Relaxed structures from a DFT study of CH2CHC(O)CHCCHC adsorbed on Ru(0001)

They can include metastable forms and reference structures, such as a clean host or a free molecule. Learned potentials proposed many of the starting structures, and made any amorphous part.

A slab (C7H5ORu64), relaxed in rev-vdW-DF2 with the first 32 atoms held:
77
Lattice="10.8425 0 0 -5.4212 9.3898 0 0 0 22.5" pbc="T T F"
Ru 0 1.565 6
Ru 2.711 1.565 6
Ru 5.421 1.565 6
Ru 8.132 1.565 6
Ru -1.355 3.912 6
Ru 1.355 3.912 6
Ru 4.066 3.912 6
Ru 6.777 3.912 6
Ru -2.711 6.26 6
Ru 0 6.26 6
Ru 2.711 6.26 6
Ru 5.421 6.26 6
Ru -4.066 8.607 6
Ru -1.355 8.607 6
Ru 1.355 8.607 6
Ru 4.066 8.607 6
Ru 1.355 0.783 8.138
Ru 4.066 0.783 8.138
Ru 6.777 0.783 8.138
Ru 9.487 0.783 8.138
Ru 0 3.13 8.138
Ru 2.711 3.13 8.138
Ru 5.421 3.13 8.138
Ru 8.132 3.13 8.138
Ru -1.355 5.477 8.138
Ru 1.355 5.477 8.138
Ru 4.066 5.477 8.138
Ru 6.777 5.477 8.138
Ru -2.711 7.825 8.138
Ru 0 7.825 8.138
Ru 2.711 7.825 8.138
Ru 5.421 7.825 8.138
Ru 8.117 1.567 10.248
Ru 0.002 6.262 10.236
Ru 0.016 1.556 10.253
Ru 2.722 1.554 10.259
Ru 5.417 1.561 10.268
Ru -1.349 3.912 10.261
Ru 1.373 3.923 10.272
Ru 4.079 3.901 10.27
Ru 6.788 3.904 10.269
Ru 5.414 6.248 10.28
Ru -2.711 6.252 10.276
Ru 2.715 6.262 10.29
Ru -4.054 8.595 10.282
Ru -1.341 8.603 10.28
Ru 1.376 8.585 10.275
Ru 4.066 8.592 10.25
Ru 4.061 0.742 12.324
Ru 6.744 0.801 12.322
Ru 9.458 0.831 12.316
Ru -0.01 3.109 12.328
Ru 2.75 3.094 12.346
Ru 5.462 3.126 12.321
Ru 8.106 3.127 12.315
Ru 4.092 5.439 12.324
Ru -1.361 5.479 12.342
Ru 6.772 5.47 12.331
Ru -2.723 7.825 12.332
Ru 0.05 7.836 12.334
Ru 1.371 0.74 12.395
Ru 2.699 7.821 12.447
Ru 5.523 7.761 12.395
Ru 1.351 5.504 12.468
C 4.178 8.601 13.609
C 0.125 1.254 14.011
C 0.095 5.771 14.295
C 9.874 0.386 14.412
O 2.531 2.977 14.385
C 1.318 3.492 14.425
H -0.912 5.264 14.368
C 0.133 2.65 14.459
C 1.261 4.961 14.557
H 0.07 6.761 14.767
H -0.712 3.016 15.058
H 2.095 5.4 15.111
H 9.195 0.689 15.221

A slab (C7H5ORu64), relaxed in rev-vdW-DF2 with the first 32 atoms held:
77
Lattice="10.8425 0 0 -5.4212 9.3898 0 0 0 22.5" pbc="T T F"
Ru 0 1.565 6
Ru 2.711 1.565 6
Ru 5.421 1.565 6
Ru 8.132 1.565 6
Ru -1.355 3.912 6
Ru 1.355 3.912 6
Ru 4.066 3.912 6
Ru 6.777 3.912 6
Ru -2.711 6.26 6
Ru 0 6.26 6
Ru 2.711 6.26 6
Ru 5.421 6.26 6
Ru -4.066 8.607 6
Ru -1.355 8.607 6
Ru 1.355 8.607 6
Ru 4.066 8.607 6
Ru 1.355 0.783 8.138
Ru 4.066 0.783 8.138
Ru 6.777 0.783 8.138
Ru 9.487 0.783 8.138
Ru 0 3.13 8.138
Ru 2.711 3.13 8.138
Ru 5.421 3.13 8.138
Ru 8.132 3.13 8.138
Ru -1.355 5.477 8.138
Ru 1.355 5.477 8.138
Ru 4.066 5.477 8.138
Ru 6.777 5.477 8.138
Ru -2.711 7.825 8.138
Ru 0 7.825 8.138
Ru 2.711 7.825 8.138
Ru 5.421 7.825 8.138
Ru 8.142 1.542 10.243
Ru -1.331 3.894 10.246
Ru -2.72 6.267 10.247
Ru 5.417 6.26 10.237
Ru 5.439 1.548 10.292
Ru 0.015 1.568 10.299
Ru 2.722 1.56 10.275
Ru 1.364 3.901 10.258
Ru 4.062 3.913 10.273
Ru 6.762 3.911 10.252
Ru 2.723 6.243 10.281
Ru 0.019 6.255 10.259
Ru -4.051 8.607 10.287
Ru -1.351 8.604 10.27
Ru 1.367 8.612 10.295
Ru 4.059 8.602 10.276
Ru 1.359 0.811 12.344
Ru 4.1 0.789 12.341
Ru 2.687 3.117 12.338
Ru 5.372 3.109 12.318
Ru 8.098 3.155 12.31
Ru -1.335 5.469 12.284
Ru 1.39 5.478 12.317
Ru 4.057 5.47 12.346
Ru 0.037 7.846 12.327
Ru 2.694 7.768 12.331
Ru 6.745 0.75 12.444
Ru 9.59 0.72 12.389
Ru 6.753 5.446 12.369
Ru -2.654 7.823 12.385
Ru 5.406 7.841 12.351
Ru -0.004 3.132 12.46
C 8.242 1.534 13.597
C -1.393 3.663 14.018
C 5.727 6.305 14.205
C 8.455 2.697 14.427
C -1.406 5.105 14.398
C -2.595 5.986 14.417
O -2.431 7.303 14.416
H 5.824 7.398 14.434
C 6.884 5.472 14.488
H 4.775 5.902 14.596
H -0.516 5.525 14.878
H 6.708 4.511 14.968
H 7.771 2.911 15.257

A slab (C7H5ORu64), relaxed in rev-vdW-DF2 with the first 32 atoms held:
77
Lattice="10.8425 0 0 -5.4212 9.3898 0 0 0 22.5" pbc="T T F"
Ru 0 1.565 6
Ru 2.711 1.565 6
Ru 5.421 1.565 6
Ru 8.132 1.565 6
Ru -1.355 3.912 6
Ru 1.355 3.912 6
Ru 4.066 3.912 6
Ru 6.777 3.912 6
Ru -2.711 6.26 6
Ru 0 6.26 6
Ru 2.711 6.26 6
Ru 5.421 6.26 6
Ru -4.066 8.607 6
Ru -1.355 8.607 6
Ru 1.355 8.607 6
Ru 4.066 8.607 6
Ru 1.355 0.783 8.138
Ru 4.066 0.783 8.138
Ru 6.777 0.783 8.138
Ru 9.487 0.783 8.138
Ru 0 3.13 8.138
Ru 2.711 3.13 8.138
Ru 5.421 3.13 8.138
Ru 8.132 3.13 8.138
Ru -1.355 5.477 8.138
Ru 1.355 5.477 8.138
Ru 4.066 5.477 8.138
Ru 6.777 5.477 8.138
Ru -2.711 7.825 8.138
Ru 0 7.825 8.138
Ru 2.711 7.825 8.138
Ru 5.421 7.825 8.138
Ru 5.446 1.552 10.25
Ru 6.802 3.927 10.243
Ru -4.062 8.595 10.235
Ru 0.015 1.563 10.28
Ru 2.692 1.566 10.26
Ru 8.135 1.555 10.302
Ru -1.346 3.927 10.283
Ru 1.364 3.912 10.267
Ru 4.058 3.93 10.256
Ru -2.705 6.247 10.283
Ru 0.02 6.259 10.277
Ru 2.711 6.267 10.268
Ru 5.441 6.254 10.289
Ru -1.344 8.6 10.265
Ru 1.366 8.606 10.258
Ru 4.081 8.604 10.273
Ru 4.092 0.769 12.305
Ru 9.473 0.79 12.34
Ru -0.022 3.149 12.329
Ru 5.392 3.147 12.298
Ru -1.301 5.514 12.33
Ru 1.359 5.495 12.325
Ru 4.044 5.526 12.318
Ru -2.707 7.802 12.347
Ru 0.024 7.796 12.32
Ru 5.432 7.793 12.34
Ru 2.704 7.859 12.335
Ru 1.347 0.761 12.45
Ru 8.239 3.083 12.393
Ru 2.731 3.166 12.357
Ru 6.786 5.51 12.426
Ru 6.789 0.789 12.451
C 6.857 3.86 13.6
C 5.684 1.728 14.013
C -3.709 8.876 14.261
C 4.453 1.006 14.42
C 3.14 1.639 14.437
O 3.002 2.951 14.397
C 5.951 3.088 14.415
H -2.785 8.225 14.35
C 1.872 0.891 14.545
H -4.567 8.376 14.732
H 4.557 0.037 14.917
H 1.091 1.41 15.108
H 5.338 3.563 15.191

A slab (C7H5ORu64), relaxed in rev-vdW-DF2 with the first 32 atoms held:
77
Lattice="10.8425 0 0 -5.4212 9.3898 0 0 0 22.5" pbc="T T F"
Ru 0 1.565 6
Ru 2.711 1.565 6
Ru 5.421 1.565 6
Ru 8.132 1.565 6
Ru -1.355 3.912 6
Ru 1.355 3.912 6
Ru 4.066 3.912 6
Ru 6.777 3.912 6
Ru -2.711 6.26 6
Ru 0 6.26 6
Ru 2.711 6.26 6
Ru 5.421 6.26 6
Ru -4.066 8.607 6
Ru -1.355 8.607 6
Ru 1.355 8.607 6
Ru 4.066 8.607 6
Ru 1.355 0.783 8.138
Ru 4.066 0.783 8.138
Ru 6.777 0.783 8.138
Ru 9.487 0.783 8.138
Ru 0 3.13 8.138
Ru 2.711 3.13 8.138
Ru 5.421 3.13 8.138
Ru 8.132 3.13 8.138
Ru -1.355 5.477 8.138
Ru 1.355 5.477 8.138
Ru 4.066 5.477 8.138
Ru 6.777 5.477 8.138
Ru -2.711 7.825 8.138
Ru 0 7.825 8.138
Ru 2.711 7.825 8.138
Ru 5.421 7.825 8.138
Ru 1.367 3.9 10.238
Ru 4.052 3.89 10.232
Ru 1.34 8.617 10.245
Ru 0.008 1.563 10.283
Ru 2.715 1.551 10.277
Ru 5.424 1.563 10.273
Ru 8.134 1.567 10.274
Ru -1.349 3.905 10.262
Ru 6.776 3.912 10.273
Ru 0.019 6.247 10.261
Ru 2.714 6.237 10.258
Ru -2.704 6.268 10.275
Ru 5.426 6.261 10.286
Ru -4.064 8.609 10.257
Ru -1.362 8.612 10.262
Ru 4.089 8.612 10.277
Ru 1.339 0.808 12.332
Ru 4.07 0.839 12.331
Ru 6.772 0.825 12.318
Ru 9.502 0.848 12.334
Ru 0.024 3.131 12.316
Ru 2.703 3.144 12.323
Ru 5.4 3.148 12.326
Ru 8.116 3.112 12.32
Ru -1.341 5.437 12.327
Ru 6.794 5.444 12.333
Ru 0.002 7.859 12.341
Ru 2.694 7.902 12.333
Ru 4.119 5.449 12.398
Ru 1.38 5.5 12.4
Ru -2.768 7.828 12.445
Ru 5.366 7.832 12.464
C 3.931 6.921 13.696
C 1.489 6.792 14.05
O -1.22 5.572 14.351
C -1.041 6.874 14.439
C -3.537 7.174 14.454
C 2.781 7.321 14.454
C 0.282 7.467 14.494
H 7.209 6.078 14.578
C -2.226 7.725 14.576
H -4.372 7.732 14.885
H -2.081 8.723 15
H 0.371 8.386 15.091
H 2.85 8.07 15.256
